Relaxed structures: Y2Ru3CoSi4

One point defect at a time was put into Y2Ru3CoSi4: Ru vacancy (site 2 of 3); Co-on-Ru antisite (site 3 of 3); Y interstitial. The perfect cell has 30 atoms. Its lattice was held, and the atoms relaxed.

Y2Ru3CoSi4 (P-4m2), relaxed in r2SCAN:
{"group": "P-4m2", "cell": {"a": 4.081, "c": 9.644}, "sites": [["Co", "1a", 0, 0, 0], ["Ru", "1b", 0.5, 0.5, 0], ["Ru", "1c", 0.5, 0.5, 0.5], ["Ru", "1d", 0, 0, 0.5], ["Si", "2g", 0, 0.5, 0.1178], ["Si", "2g", 0, 0.5, 0.3792], ["Y", "2g", 0, 0.5, 0.7516]]}

Y2Ru3CoSi4 (P-4m2), relaxed in PBEsol:
{"group": "P-4m2", "cell": {"a": 4.048, "c": 9.628}, "sites": [["Co", "1a", 0, 0, 0], ["Ru", "1b", 0.5, 0.5, 0], ["Ru", "1c", 0.5, 0.5, 0.5], ["Ru", "1d", 0, 0, 0.5], ["Si", "2g", 0, 0.5, 0.1187], ["Si", "2g", 0, 0.5, 0.3765], ["Y", "2g", 0, 0.5, 0.7517]]}

Y2Ru3CoSi4 (P-4m2), relaxed in r2SCAN+rVV10:
{"group": "P-4m2", "cell": {"a": 4.071, "c": 9.618}, "sites": [["Co", "1a", 0, 0, 0], ["Ru", "1b", 0.5, 0.5, 0], ["Ru", "1c", 0.5, 0.5, 0.5], ["Ru", "1d", 0, 0, 0.5], ["Si", "2g", 0, 0.5, 0.1181], ["Si", "2g", 0, 0.5, 0.3785], ["Y", "2g", 0, 0.5, 0.7518]]}

A neutral Ru vacancy (site 2 of 3) in Y2Ru3CoSi4 (P-4m2), 30-atom cell, relaxed in r2SCAN:
{"group": "C222", "cell": {"a": 5.772, "b": 17.316, "c": 9.644}, "sites": [["Co", "2a", 0, 0, 0], ["Co", "4g", 0, 0.3339, 0], ["Ru", "2b", 0, 0.5, 0], ["Ru", "2d", 0, 0, 0.5], ["Ru", "4g", 0, 0.1658, 0], ["Ru", "4h", 0, 0.1659, 0.5], ["Ru", "4h", 0, 0.3347, 0.5], ["Si", "4k", 0.25, 0.25, 0.1165], ["Si", "4k", 0.25, 0.25, 0.3784], ["Si", "8l", 0.2477, 0.4175, 0.6183], ["Si", "8l", 0.2493, 0.4172, 0.8809], ["Y", "4k", 0.25, 0.25, 0.7546], ["Y", "8l", 0.2488, 0.4159, 0.2474]]}

A neutral Ru vacancy (site 2 of 3) in Y2Ru3CoSi4 (P-4m2), 30-atom cell, relaxed in PBEsol:
{"group": "C222", "cell": {"a": 5.724, "b": 17.173, "c": 9.628}, "sites": [["Co", "2a", 0, 0, 0], ["Co", "4g", 0, 0.3339, 0], ["Ru", "2b", 0, 0.5, 0], ["Ru", "2d", 0, 0, 0.5], ["Ru", "4g", 0, 0.1658, 0], ["Ru", "4h", 0, 0.1653, 0.5], ["Ru", "4h", 0, 0.3342, 0.5], ["Si", "4k", 0.25, 0.25, 0.1175], ["Si", "4k", 0.25, 0.25, 0.3765], ["Si", "8l", 0.2434, 0.4187, 0.6188], ["Si", "8l", 0.2492, 0.4172, 0.8795], ["Y", "4k", 0.25, 0.25, 0.7539], ["Y", "8l", 0.2499, 0.4159, 0.2472]]}

A neutral Ru vacancy (site 2 of 3) in Y2Ru3CoSi4 (P-4m2), 30-atom cell, relaxed in r2SCAN+rVV10:
{"group": "C222", "cell": {"a": 5.757, "b": 17.272, "c": 9.618}, "sites": [["Co", "2a", 0, 0, 0], ["Co", "4g", 0, 0.3339, 0], ["Ru", "2b", 0, 0.5, 0], ["Ru", "2d", 0, 0, 0.5], ["Ru", "4g", 0, 0.1658, 0], ["Ru", "4h", 0, 0.1658, 0.5], ["Ru", "4h", 0, 0.3346, 0.5], ["Si", "4k", 0.25, 0.25, 0.1168], ["Si", "4k", 0.25, 0.25, 0.3778], ["Si", "8l", 0.2467, 0.4177, 0.6185], ["Si", "8l", 0.2493, 0.4172, 0.8805], ["Y", "4k", 0.25, 0.25, 0.7545], ["Y", "8l", 0.249, 0.4159, 0.2474]]}

A neutral Co-on-Ru antisite (site 3 of 3) in Y2Ru3CoSi4 (P-4m2), 30-atom cell, relaxed in r2SCAN:
{"group": "C222", "cell": {"a": 5.772, "b": 17.316, "c": 9.644}, "sites": [["Co", "2a", 0, 0, 0], ["Co", "2d", 0, 0, 0.5], ["Co", "4g", 0, 0.3334, 0], ["Ru", "2b", 0, 0.5, 0], ["Ru", "2c", 0, 0.5, 0.5], ["Ru", "4g", 0, 0.1666, 0], ["Ru", "4h", 0, 0.165, 0.5], ["Ru", "4h", 0, 0.334, 0.5], ["Si", "4k", 0.25, 0.25, 0.1179], ["Si", "4k", 0.25, 0.25, 0.3806], ["Si", "8l", 0.2453, 0.0814, 0.6193], ["Si", "8l", 0.2497, 0.0832, 0.8818], ["Y", "4k", 0.25, 0.25, 0.7508], ["Y", "8l", 0.2485, 0.0829, 0.2493]]}

A neutral Co-on-Ru antisite (site 3 of 3) in Y2Ru3CoSi4 (P-4m2), 30-atom cell, relaxed in PBEsol:
{"group": "C222", "cell": {"a": 5.724, "b": 17.173, "c": 9.628}, "sites": [["Co", "2a", 0, 0, 0], ["Co", "2d", 0, 0, 0.5], ["Co", "4g", 0, 0.3334, 0], ["Ru", "2b", 0, 0.5, 0], ["Ru", "2c", 0, 0.5, 0.5], ["Ru", "4g", 0, 0.1666, 0], ["Ru", "4h", 0, 0.1651, 0.5], ["Ru", "4h", 0, 0.3342, 0.5], ["Si", "4k", 0.25, 0.25, 0.119], ["Si", "4k", 0.25, 0.25, 0.3785], ["Si", "8l", 0.2447, 0.0812, 0.6212], ["Si", "8l", 0.2496, 0.0832, 0.8806], ["Y", "4k", 0.25, 0.25, 0.7507], ["Y", "8l", 0.249, 0.083, 0.2491]]}

A neutral Co-on-Ru antisite (site 3 of 3) in Y2Ru3CoSi4 (P-4m2), 30-atom cell, relaxed in r2SCAN+rVV10:
{"group": "C222", "cell": {"a": 5.757, "b": 17.272, "c": 9.618}, "sites": [["Co", "2a", 0, 0, 0], ["Co", "2d", 0, 0, 0.5], ["Co", "4g", 0, 0.3334, 0], ["Ru", "2b", 0, 0.5, 0], ["Ru", "2c", 0, 0.5, 0.5], ["Ru", "4g", 0, 0.1666, 0], ["Ru", "4h", 0, 0.165, 0.5], ["Ru", "4h", 0, 0.3341, 0.5], ["Si", "4k", 0.25, 0.25, 0.1182], ["Si", "4k", 0.25, 0.25, 0.38], ["Si", "8l", 0.2452, 0.0813, 0.6198], ["Si", "8l", 0.2497, 0.0832, 0.8814], ["Y", "4k", 0.25, 0.25, 0.7508], ["Y", "8l", 0.2487, 0.0829, 0.2492]]}

A neutral Y interstitial in Y2Ru3CoSi4 (P-4m2), 30-atom cell, relaxed in r2SCAN (doubtful: the result may have an error that comes from the set-up or the analysis):
31
Lattice="4.0814 4.0814 0 -4.0814 8.1628 0 0 0 9.6437" pbc="T T T"
Co 0.147 3.897 0.032
Co -3.965 8.216 0.032
Co 0.132 8.097 0.365
Si -1.85 4.019 1.149
Si 2.172 4.016 1.11
Si -1.968 8.093 1.149
Y 0.132 1.975 2.343
Y 0.133 6.04 2.365
Y 0.131 10.154 2.365
Si 2.172 4.016 3.519
Si -1.92 4.029 3.603
Si -1.898 8.083 3.603
Ru 0.158 4.004 4.68
Ru 2.186 6.049 4.695
Ru -3.976 8.109 4.68
Ru -1.922 10.144 4.695
Ru -1.909 6.056 4.762
Ru 0.132 8.097 4.83
Si 0.132 1.975 5.834
Si 0.189 6.001 5.841
Si 0.075 10.193 5.841
Y -1.378 3.996 6.994
Y -2.44 8.116 6.994
Y 2.172 4.016 7.153
Y 0.132 8.097 7.658
Si 0.132 1.975 8.439
Si 0.166 5.711 8.568
Si 0.098 10.482 8.568
Ru -1.909 6.056 9.581
Ru 2.172 6.071 9.61
Ru -1.909 10.123 9.61

A neutral Y interstitial in Y2Ru3CoSi4 (P-4m2), 30-atom cell, relaxed in PBEsol (doubtful: the result may have an error that comes from the set-up or the analysis):
31
Lattice="4.0476 4.0476 0 -4.0476 8.0953 0 0 0 9.6282" pbc="T T T"
Co 0.143 3.848 0.034
Co -3.93 8.164 0.034
Co 0.131 8.03 0.417
Si 2.154 3.982 1.096
Si -1.823 3.99 1.156
Si -1.964 8.023 1.156
Y 0.131 1.959 2.339
Y 0.132 5.989 2.364
Y 0.129 10.071 2.364
Si 2.154 3.982 3.487
Si -1.913 3.997 3.587
Si -1.873 8.016 3.587
Ru 0.158 3.975 4.669
Ru 2.165 5.994 4.683
Ru -3.944 8.038 4.669
Ru -1.904 10.066 4.683
Ru -1.893 6.006 4.762
Ru 0.131 8.03 4.852
Si 0.131 1.959 5.836
Si 0.189 5.953 5.877
Si 0.072 10.107 5.877
Y -1.398 3.944 6.952
Y -2.389 8.069 6.952
Y 2.154 3.982 7.131
Y 0.131 8.03 7.723
Si 0.131 1.959 8.401
Si 0.158 5.623 8.512
Si 0.103 10.437 8.512
Ru -1.893 6.006 9.549
Ru 2.145 6.026 9.582
Ru -1.884 10.034 9.582

A neutral Y interstitial in Y2Ru3CoSi4 (P-4m2), 30-atom cell, relaxed in r2SCAN+rVV10 (doubtful: the result may have an error that comes from the set-up or the analysis):
31
Lattice="4.0711 4.0711 0 -4.0711 8.1423 0 0 0 9.6184" pbc="T T T"
Co 0.146 3.884 0.031
Co -3.954 8.198 0.031
Co 0.131 8.077 0.379
Si -1.842 4.009 1.148
Si 2.167 4.005 1.105
Si -1.967 8.073 1.148
Y 0.131 1.97 2.336
Y 0.132 6.025 2.359
Y 0.13 10.128 2.359
Si 2.167 4.005 3.505
Si -1.918 4.019 3.591
Si -1.891 8.063 3.591
Ru 0.158 3.995 4.667
Ru 2.179 6.033 4.683
Ru -3.966 8.087 4.667
Ru -1.916 10.12 4.683
Ru -1.904 6.041 4.752
Ru 0.131 8.077 4.827
Si 0.131 1.97 5.823
Si 0.187 5.986 5.839
Si 0.075 10.168 5.839
Y -1.389 3.979 6.968
Y -2.42 8.103 6.968
Y 2.167 4.005 7.131
Y 0.131 8.077 7.662
Si 0.131 1.97 8.411
Si 0.163 5.685 8.53
Si 0.099 10.468 8.53
Ru -1.904 6.041 9.55
Ru 2.163 6.056 9.581
Ru -1.901 10.097 9.581
